Relaxed structures: P63mc ZnO(11-20) on P-3m1 Ba3MgNb2O9(0001)

2 cells of ZnO(11-20) on 2 of Ba3MgNb2O9(0001), with [1-100] along [2-1-10]; the film is strained by +2.9% and −4.1% in the plane and +0.5% along its normal. The learned potential PET-MAD placed the film on the substrate, for up to three pairs of terminations. DFT then relaxed up to 6 Å on each side of the interface, with the rest of the substrate held and the rest of the film rigid, and the same atoms of each slab alone.

The interface (18 Ba, 6 Mg, 12 Nb, 110 O and 56 Zn atoms), relaxed in r2SCAN+rVV10:
202
Lattice="-2.8809 4.9899 0 -8.6427 -4.9899 0 0 0 56" pbc="T T F"
Mg -8.639 -4.986 6.62
O -8.653 -3.245 7.2
O -10.013 -0.865 7.203
O -4.381 4.116 7.211
Ba -5.623 -3.243 7.293
O -7.236 -0.857 7.401
O -4.289 -0.863 7.428
Ba -3.035 1.574 7.388
O -5.78 1.703 7.432
Nb -2.906 -1.678 8.317
Nb -8.599 -1.635 8.301
O -7.219 -2.531 9.598
O -4.341 -2.504 9.643
O -8.677 0 9.599
Ba -5.766 -0.003 9.586
O -2.85 0.026 9.631
O -4.285 2.508 9.633
O -1.478 2.475 9.595
Ba -11.519 0.001 9.79
Nb -5.748 -3.317 10.897
Nb -2.885 1.662 10.885
O -7.163 -4.136 11.944
O -5.762 -1.708 11.944
O -7.241 0.854 11.944
O -4.282 0.854 11.944
O -1.479 0.854 11.944
O -2.881 3.282 11.944
Ba -8.643 -1.663 11.994
Ba -2.881 -1.663 11.994
Mg -5.762 0 13.174
Mg 0 0 13.174
O -8.643 -3.282 14.403
Ba -5.762 -3.327 14.353
O -10.044 -0.854 14.403
O -7.241 -0.854 14.403
O -4.282 -0.854 14.403
O -1.479 -0.854 14.403
O -5.762 1.708 14.403
Ba -2.881 1.663 14.353
Nb -8.643 -1.663 15.442
Nb -2.881 -1.663 15.442
O -7.202 -2.495 16.709
O -4.321 -2.495 16.709
O -8.643 0 16.709
Ba -5.762 0 16.709
O -2.881 0 16.709
Ba 0 0 16.709
O -4.321 2.495 16.709
O -1.44 2.495 16.709
Nb -5.762 -3.327 17.977
Nb -2.881 1.663 17.977
O -7.163 -4.136 19.016
O -5.762 -1.708 19.016
O -7.241 0.854 19.016
O -4.282 0.854 19.016
O -1.479 0.854 19.016
O -2.881 3.282 19.016
Ba -8.643 -1.663 19.066
Ba -2.881 -1.663 19.066
Mg -5.762 0 20.245
Mg 0 0 20.245
Ba -5.762 -3.327 21.425
Ba -2.881 1.663 21.425
O -8.643 -3.282 21.474
O -10.044 -0.854 21.474
O -7.241 -0.854 21.474
O -4.282 -0.854 21.474
O -1.479 -0.854 21.474
O -5.762 1.708 21.474
Nb -8.637 -1.661 22.532
Nb -5.754 3.325 22.513
O -7.165 -2.549 23.67
Ba -11.512 0.004 23.737
Ba -5.772 0 23.717
O -2.865 0.026 23.734
O -10.102 -2.43 23.834
O -8.583 -0.032 23.841
O -7.158 2.459 23.822
O -4.308 2.541 23.825
Nb -5.832 -3.283 25.068
Nb -2.852 1.598 25.085
O -7.311 -4.046 25.935
O -5.927 -1.592 25.873
O -4.272 0.689 25.977
O -1.403 0.812 25.957
Ba -5.741 3.314 26.029
Ba -8.719 -1.638 26.261
O -7.409 0.896 26.377
O -2.919 3.111 26.364
Mg -5.704 -0.009 27.209
Zn -8.579 -4.905 27.334
O -9.722 -0.19 28.277
Zn -8.358 1.184 28.278
O -5.304 1.792 28.301
Zn -3.546 2.689 28.282
O -5.284 -1.823 28.413
O -1.553 -0.501 28.39
Zn -3.414 -1.658 29.024
O -8.212 -2.701 29.828
O -7.143 0.262 29.753
Zn -6.59 -1.684 29.91
Zn -9.568 -1.302 29.851
Zn -1.935 0.649 29.906
O -2.545 2.499 29.888
Zn -5.296 0.902 30.083
O -3.749 -0.214 30.214
Zn -8.11 -3.797 31.43
O -5.579 -2.312 31.528
O -9.645 -0.249 31.527
Zn -7.969 0.757 31.5
O -5.296 2.236 31.521
Zn -3.523 3.176 31.48
O -1.102 0.08 31.574
Zn -3.839 -1.421 31.747
O -8.202 -2.756 33.143
Zn -9.593 -1.36 33.136
O -6.975 0.166 33.108
Zn -2.085 0.732 33.129
O -2.646 2.609 33.144
Zn -6.517 -1.757 33.177
O -3.836 -0.206 33.234
Zn -5.247 1.132 33.168
Zn -8.13 -3.864 34.773
O -5.521 -2.362 34.772
Zn -3.808 -1.369 34.773
O -9.614 -0.26 34.773
O -1.2 0.133 34.772
Zn -7.899 0.728 34.773
O -5.293 2.235 34.773
Zn -3.577 3.222 34.773
O -8.174 -2.755 36.397
Zn -6.458 -1.767 36.396
Zn -9.57 -1.369 36.397
O -3.852 -0.26 36.397
O -6.962 0.133 36.396
Zn -2.137 0.728 36.396
Zn -5.249 1.126 36.397
O -2.64 2.628 36.396
Zn -8.13 -3.864 38.02
O -5.521 -2.362 38.019
Zn -3.808 -1.369 38.02
O -9.614 -0.26 38.02
O -1.2 0.133 38.019
Zn -7.899 0.728 38.02
O -5.293 2.235 38.02
Zn -3.577 3.222 38.02
O -8.174 -2.755 39.644
Zn -6.458 -1.767 39.644
Zn -9.57 -1.369 39.644
O -3.852 -0.26 39.644
O -6.962 0.133 39.643
Zn -2.137 0.728 39.644
Zn -5.249 1.126 39.644
O -2.64 2.628 39.643
Zn -8.13 -3.864 41.267
O -5.521 -2.362 41.267
Zn -3.808 -1.369 41.267
O -9.614 -0.26 41.267
O -1.2 0.133 41.267
Zn -7.899 0.728 41.267
O -5.293 2.235 41.267
Zn -3.577 3.222 41.267
O -8.174 -2.755 42.891
Zn -6.458 -1.767 42.891
Zn -9.57 -1.369 42.891
O -3.852 -0.26 42.891
O -6.962 0.133 42.89
Zn -2.137 0.728 42.891
Zn -5.249 1.126 42.891
O -2.64 2.628 42.89
Zn -8.13 -3.864 44.515
O -5.521 -2.362 44.514
Zn -3.808 -1.369 44.515
O -9.614 -0.26 44.514
O -1.2 0.133 44.514
Zn -7.899 0.728 44.514
O -5.293 2.235 44.514
Zn -3.577 3.222 44.514
O -8.179 -2.769 46.143
Zn -6.475 -1.761 46.109
Zn -9.572 -1.388 46.11
O -3.858 -0.275 46.143
O -6.976 0.138 46.143
Zn -2.154 0.734 46.109
Zn -5.25 1.107 46.11
O -2.655 2.633 46.143
O -5.528 -2.349 47.74
O -9.609 -0.269 47.741
O -1.206 0.146 47.74
O -5.288 2.226 47.741
Zn -8.122 -3.89 47.802
Zn -3.8 -1.395 47.802
Zn -7.919 0.749 47.798
Zn -3.597 3.244 47.798
Zn -9.575 -1.611 49.129
Zn -6.672 -1.649 49.129
Zn -2.35 0.846 49.129
Zn -5.253 0.884 49.129
O -8.14 -2.783 49.383
O -3.818 -0.288 49.383
O -6.97 0.181 49.38
O -2.648 2.676 49.38

The strained slab of P63mc ZnO(11-20) alone (56 O and 56 Zn atoms), relaxed in r2SCAN+rVV10:
112
Lattice="-2.8809 4.9899 0 -8.6427 -4.9899 0 0 0 34.56" pbc="T T F"
O -5.522 -2.305 6.729
O -9.576 -0.272 6.73
O -1.201 0.19 6.73
O -5.254 2.223 6.731
Zn -8.13 -4.083 6.973
Zn -3.808 -1.588 6.973
Zn -8.098 0.853 6.973
Zn -3.777 3.348 6.973
Zn -6.468 -1.733 8.313
Zn -9.554 -1.379 8.313
Zn -2.147 0.762 8.313
Zn -5.233 1.116 8.313
O -8.16 -2.748 8.37
O -3.838 -0.253 8.37
O -6.958 0.159 8.37
O -2.636 2.654 8.37
Zn -8.126 -3.864 10.003
O -5.526 -2.345 9.968
Zn -3.805 -1.369 10.003
O -9.612 -0.258 9.969
O -1.204 0.15 9.968
Zn -7.906 0.744 10.004
O -5.29 2.238 9.969
Zn -3.585 3.24 10.004
O -8.172 -2.74 11.604
Zn -6.455 -1.757 11.593
Zn -9.566 -1.358 11.593
O -3.851 -0.245 11.604
O -6.955 0.141 11.604
Zn -2.134 0.738 11.593
Zn -5.245 1.137 11.593
O -2.633 2.637 11.603
Zn -8.128 -3.855 13.217
O -5.52 -2.352 13.217
Zn -3.807 -1.36 13.217
O -9.613 -0.251 13.217
O -1.198 0.143 13.217
Zn -7.897 0.737 13.217
O -5.292 2.244 13.217
Zn -3.576 3.232 13.217
O -8.172 -2.746 14.841
Zn -6.457 -1.758 14.841
Zn -9.569 -1.36 14.841
O -3.851 -0.251 14.841
O -6.96 0.143 14.84
Zn -2.136 0.737 14.841
Zn -5.247 1.135 14.841
O -2.639 2.637 14.84
Zn -8.128 -3.855 16.465
O -5.52 -2.352 16.464
Zn -3.807 -1.36 16.465
O -9.613 -0.251 16.465
O -1.198 0.143 16.464
Zn -7.897 0.737 16.464
O -5.292 2.244 16.465
Zn -3.576 3.232 16.464
O -8.172 -2.746 18.088
Zn -6.457 -1.758 18.088
Zn -9.569 -1.36 18.088
O -3.851 -0.251 18.088
O -6.96 0.143 18.087
Zn -2.136 0.737 18.088
Zn -5.247 1.135 18.088
O -2.639 2.637 18.087
Zn -8.128 -3.855 19.712
O -5.52 -2.352 19.711
Zn -3.807 -1.36 19.712
O -9.613 -0.251 19.712
O -1.198 0.143 19.711
Zn -7.897 0.737 19.711
O -5.292 2.244 19.712
Zn -3.576 3.232 19.711
O -8.172 -2.746 21.335
Zn -6.457 -1.758 21.335
Zn -9.569 -1.36 21.335
O -3.851 -0.251 21.335
O -6.96 0.143 21.335
Zn -2.136 0.737 21.335
Zn -5.247 1.135 21.335
O -2.639 2.637 21.335
Zn -8.128 -3.855 22.959
O -5.52 -2.352 22.958
Zn -3.807 -1.36 22.959
O -9.613 -0.251 22.959
O -1.198 0.143 22.958
Zn -7.897 0.737 22.959
O -5.292 2.244 22.959
Zn -3.576 3.232 22.959
O -8.178 -2.76 24.587
Zn -6.474 -1.751 24.553
Zn -9.57 -1.378 24.554
O -3.857 -0.265 24.587
O -6.975 0.147 24.587
Zn -2.153 0.744 24.553
Zn -5.249 1.117 24.554
O -2.654 2.642 24.587
Zn -8.12 -3.88 26.246
O -5.526 -2.339 26.185
Zn -3.799 -1.385 26.246
O -9.608 -0.259 26.185
O -1.205 0.156 26.185
Zn -7.917 0.759 26.242
O -5.286 2.235 26.185
Zn -3.596 3.254 26.242
Zn -9.574 -1.601 27.573
Zn -6.67 -1.639 27.573
Zn -5.252 0.894 27.573
Zn -2.349 0.856 27.573
O -8.138 -2.773 27.827
O -3.817 -0.278 27.827
O -6.968 0.191 27.825
O -2.647 2.686 27.825
